Relaxed structures: R-3c LaCuO3(01-12) on F-43m VFeSb(110)

3 cells of LaCuO3(01-12) on 4 of VFeSb(110), with [2-1-10] along [001]; the film is strained by +4.9% and +0.2% in the plane and −1.9% along its normal. The learned potential PET-MAD placed the film on the substrate, for up to three pairs of terminations. DFT then relaxed up to 6 Å on each side of the interface, with the rest of the substrate held and the rest of the film rigid, and the same atoms of each slab alone.

The interface (18 Cu, 44 Fe, 18 La, 54 O, 44 Sb and 44 V atoms), relaxed in r2SCAN+rVV10:
222
Lattice="0 5.7383 0 -16.2303 0 0 0 0 46.08" pbc="T T F"
Sb -12.174 2.68 6.916
Sb -8.116 2.68 6.916
Sb -4.058 2.68 6.916
Sb -0.001 2.68 6.916
Fe -14.201 4.205 7.342
Fe -10.144 4.205 7.342
Fe -6.086 4.205 7.342
Fe -2.029 4.205 7.342
V -12.175 5.588 7.34
V -8.117 5.588 7.34
V -4.059 5.588 7.34
V -0.002 5.588 7.34
V -14.201 2.849 9.041
V -10.144 2.849 9.041
V -6.086 2.849 9.041
V -2.029 2.849 9.041
Fe -12.174 1.352 9.121
Fe -8.117 1.352 9.121
Fe -4.059 1.352 9.121
Fe -0.002 1.352 9.121
Sb -14.203 5.712 9.253
Sb -10.146 5.712 9.253
Sb -6.088 5.712 9.253
Sb -2.03 5.712 9.253
Sb -12.175 2.826 11.141
Sb -8.117 2.826 11.141
Sb -4.059 2.826 11.141
Sb -0.002 2.826 11.141
V -12.172 5.696 11.237
V -8.114 5.696 11.237
V -4.057 5.696 11.237
V 0.001 5.696 11.237
Fe -14.204 4.268 11.255
Fe -10.146 4.268 11.255
Fe -6.089 4.268 11.255
Fe -2.031 4.268 11.255
Sb -14.201 0 13.217
Sb -10.144 0 13.217
Sb -6.086 0 13.217
Sb -2.029 0 13.217
Fe -12.173 1.435 13.217
Fe -8.115 1.435 13.217
Fe -4.058 1.435 13.217
Fe 0 1.435 13.217
V -14.201 2.869 13.217
V -10.144 2.869 13.217
V -6.086 2.869 13.217
V -2.029 2.869 13.217
V -12.173 0 15.246
V -8.115 0 15.246
V -4.058 0 15.246
V 0 0 15.246
Sb -12.173 2.869 15.246
Sb -8.115 2.869 15.246
Sb -4.058 2.869 15.246
Sb 0 2.869 15.246
Fe -14.201 4.304 15.246
Fe -10.144 4.304 15.246
Fe -6.086 4.304 15.246
Fe -2.029 4.304 15.246
Sb -14.201 0 17.275
Sb -10.144 0 17.275
Sb -6.086 0 17.275
Sb -2.029 0 17.275
Fe -12.173 1.435 17.275
Fe -8.115 1.435 17.275
Fe -4.058 1.435 17.275
Fe 0 1.435 17.275
V -14.201 2.869 17.275
V -10.144 2.869 17.275
V -6.086 2.869 17.275
V -2.029 2.869 17.275
V -12.173 0 19.304
V -8.115 0 19.304
V -4.058 0 19.304
V 0 0 19.304
Sb -12.173 2.869 19.304
Sb -8.115 2.869 19.304
Sb -4.058 2.869 19.304
Sb 0 2.869 19.304
Fe -14.201 4.304 19.304
Fe -10.144 4.304 19.304
Fe -6.086 4.304 19.304
Fe -2.029 4.304 19.304
Sb -14.201 0 21.332
Sb -10.144 0 21.332
Sb -6.086 0 21.332
Sb -2.029 0 21.332
Fe -12.173 1.435 21.332
Fe -8.115 1.435 21.332
Fe -4.058 1.435 21.332
Fe 0 1.435 21.332
V -14.201 2.869 21.332
V -10.144 2.869 21.332
V -6.086 2.869 21.332
V -2.029 2.869 21.332
V -8.139 0.015 23.346
Sb -8.113 2.891 23.325
Sb -0.009 2.895 23.324
Fe -6.065 4.279 23.33
V -12.163 0.005 23.403
V -0.001 0.02 23.372
Sb -4.049 2.841 23.366
Sb -12.176 2.873 23.37
Fe -14.213 4.325 23.403
Fe -10.145 4.319 23.376
Fe -2.039 4.305 23.377
V -4.045 5.711 23.355
Sb -6.121 0.002 25.299
Fe -8.132 1.458 25.33
Sb -14.207 0.063 25.429
Fe -4.039 1.403 25.418
Fe -12.145 1.477 25.431
Fe -0.027 1.497 25.36
V -2.013 2.844 25.385
V -14.309 2.929 25.398
V -10.056 2.851 25.409
V -6.091 2.859 25.359
Sb -10.125 5.725 25.445
Sb -2 5.712 25.42
Sb -12.2 3.351 26.989
Sb -4.053 2.929 27.334
Fe -6.11 4.287 27.289
Sb -8.039 2.788 27.36
Sb -0.06 2.858 27.404
V -4.143 0.055 27.462
Fe -2.018 4.409 27.536
Fe -9.917 4.376 27.604
Fe -14.443 4.504 27.615
V -16.174 5.682 27.594
V -8.126 5.581 27.663
V -12.166 0.667 27.922
O -5.687 0.008 28.406
O -10.728 0.088 28.626
O -2.834 0.017 28.662
O -13.599 0.099 28.687
O -12.215 2.204 28.765
O -0.059 0.355 29.323
O -8.119 0.166 29.352
O -9.996 3.479 29.387
O -14.381 3.608 29.411
Cu -3.485 1.685 29.514
Cu -15.001 1.83 29.473
Cu -8.991 1.832 29.547
Cu -6.233 4.322 29.654
Cu -0.871 4.408 29.706
Cu -11.913 3.802 29.802
O -4.775 2.965 30.025
O -1.966 2.98 30.078
O -7.497 3.041 30.17
O -14.436 1.312 31.314
O -11.864 4.845 31.323
O -3.479 0.994 31.366
O -9.381 1.224 31.372
O -6.192 5.014 31.44
La -8.952 4.51 31.48
O -0.78 4.856 31.542
La -6.21 1.629 31.566
La -3.549 4.371 31.569
La -14.453 4.611 31.62
La -11.746 1.451 31.688
La -0.968 1.531 31.681
O -15.798 3.041 33.225
O -10.42 3.035 33.178
O -4.965 3.007 33.2
O -2.281 2.993 33.232
O -13.11 3.077 33.183
O -7.701 3.085 33.174
Cu -14.425 1.646 33.382
Cu -9.035 1.628 33.371
Cu -3.595 1.557 33.415
Cu -11.726 4.466 33.387
Cu -6.298 4.503 33.394
Cu -0.878 4.471 33.453
O -13.041 0.219 33.556
O -10.386 0.178 33.633
O -7.66 0.217 33.592
O -15.71 0.195 33.661
O -4.912 0.163 33.707
O -2.191 0.172 33.669
La -11.709 1.653 35.221
La -6.298 1.653 35.221
La -0.888 1.653 35.221
La -14.411 4.445 35.222
La -9.001 4.445 35.222
La -3.591 4.445 35.222
O -14.405 1.99 35.358
O -8.995 1.99 35.358
O -3.585 1.99 35.358
O -11.717 4.11 35.358
O -6.307 4.11 35.358
O -0.897 4.11 35.358
O -13.121 0.016 37.042
O -7.711 0.016 37.042
O -2.301 0.016 37.042
O -15.823 0.348 37.03
O -10.413 0.348 37.03
O -5.003 0.348 37.03
Cu -14.416 1.644 37.244
Cu -9.006 1.644 37.244
Cu -3.596 1.644 37.244
Cu -11.714 4.457 37.244
Cu -6.304 4.457 37.244
Cu -0.894 4.457 37.244
O -13 2.882 37.502
O -7.59 2.882 37.502
O -2.18 2.882 37.502
O -15.706 3.221 37.492
O -10.296 3.221 37.492
O -4.886 3.221 37.492
La -11.633 1.445 38.834
La -6.223 1.445 38.834
La -0.813 1.445 38.834
La -14.349 4.655 38.833
La -8.939 4.655 38.833
La -3.529 4.655 38.833
O -14.486 1.238 39.229
O -9.076 1.238 39.229
O -3.666 1.238 39.229
O -11.76 4.866 39.23
O -6.35 4.866 39.23
O -0.94 4.866 39.23

The strained slab of R-3c LaCuO3(01-12) alone (18 Cu, 18 La and 54 O atoms), relaxed in r2SCAN+rVV10:
90
Lattice="0 5.7383 0 -16.2303 0 0 0 0 23.04" pbc="T T F"
Cu -14.461 1.55 6.743
Cu -9.051 1.55 6.743
Cu -3.641 1.55 6.743
Cu -11.756 4.433 6.743
Cu -6.346 4.433 6.743
Cu -0.935 4.433 6.743
O -15.82 0.138 6.838
O -13.115 0.107 6.84
O -10.41 0.138 6.839
O -7.705 0.108 6.841
O -5 0.138 6.838
O -2.294 0.108 6.841
O -15.814 2.998 6.984
O -13.109 2.985 6.985
O -10.403 2.998 6.985
O -7.699 2.986 6.984
O -4.993 2.999 6.984
O -2.288 2.986 6.985
La -11.759 1.523 8.423
La -6.348 1.523 8.422
La -0.938 1.523 8.422
La -14.463 4.461 8.422
La -9.053 4.461 8.423
La -3.644 4.462 8.423
O -14.45 1.311 8.723
O -9.039 1.312 8.723
O -3.63 1.312 8.723
O -11.739 4.672 8.723
O -6.327 4.671 8.723
O -0.917 4.672 8.723
O -15.877 2.896 10.41
O -10.467 2.896 10.41
O -5.057 2.892 10.41
O -13.171 3.084 10.402
O -7.763 3.09 10.402
O -2.352 3.089 10.402
Cu -14.449 1.563 10.542
Cu -9.039 1.565 10.542
Cu -3.629 1.563 10.542
Cu -11.744 4.419 10.542
Cu -6.334 4.42 10.542
Cu -0.924 4.42 10.541
O -15.752 0.058 10.801
O -10.341 0.058 10.8
O -4.931 0.054 10.8
O -13.046 0.185 10.796
O -7.635 0.189 10.794
O -2.226 0.189 10.795
La -11.726 1.595 12.294
La -6.316 1.595 12.294
La -0.906 1.595 12.294
La -14.428 4.387 12.295
La -9.018 4.387 12.295
La -3.608 4.387 12.295
O -14.422 1.932 12.431
O -9.012 1.932 12.431
O -3.602 1.932 12.431
O -11.734 4.052 12.431
O -6.324 4.052 12.431
O -0.914 4.052 12.431
O -15.84 0.29 14.103
O -10.43 0.29 14.103
O -5.02 0.29 14.103
O -13.139 5.696 14.115
O -7.728 5.696 14.115
O -2.318 5.696 14.115
Cu -14.433 1.586 14.317
Cu -9.023 1.586 14.317
Cu -3.613 1.586 14.317
Cu -11.731 4.399 14.317
Cu -6.321 4.399 14.317
Cu -0.911 4.399 14.317
O -13.017 2.824 14.575
O -7.607 2.824 14.575
O -2.197 2.824 14.575
O -15.723 3.163 14.565
O -10.313 3.163 14.565
O -4.903 3.163 14.565
La -11.65 1.387 15.907
La -6.24 1.387 15.907
La -0.83 1.387 15.907
La -14.366 4.597 15.906
La -8.956 4.597 15.906
La -3.546 4.597 15.906
O -14.503 1.18 16.302
O -9.093 1.18 16.302
O -3.683 1.18 16.302
O -11.777 4.808 16.303
O -6.367 4.808 16.303
O -0.957 4.808 16.303
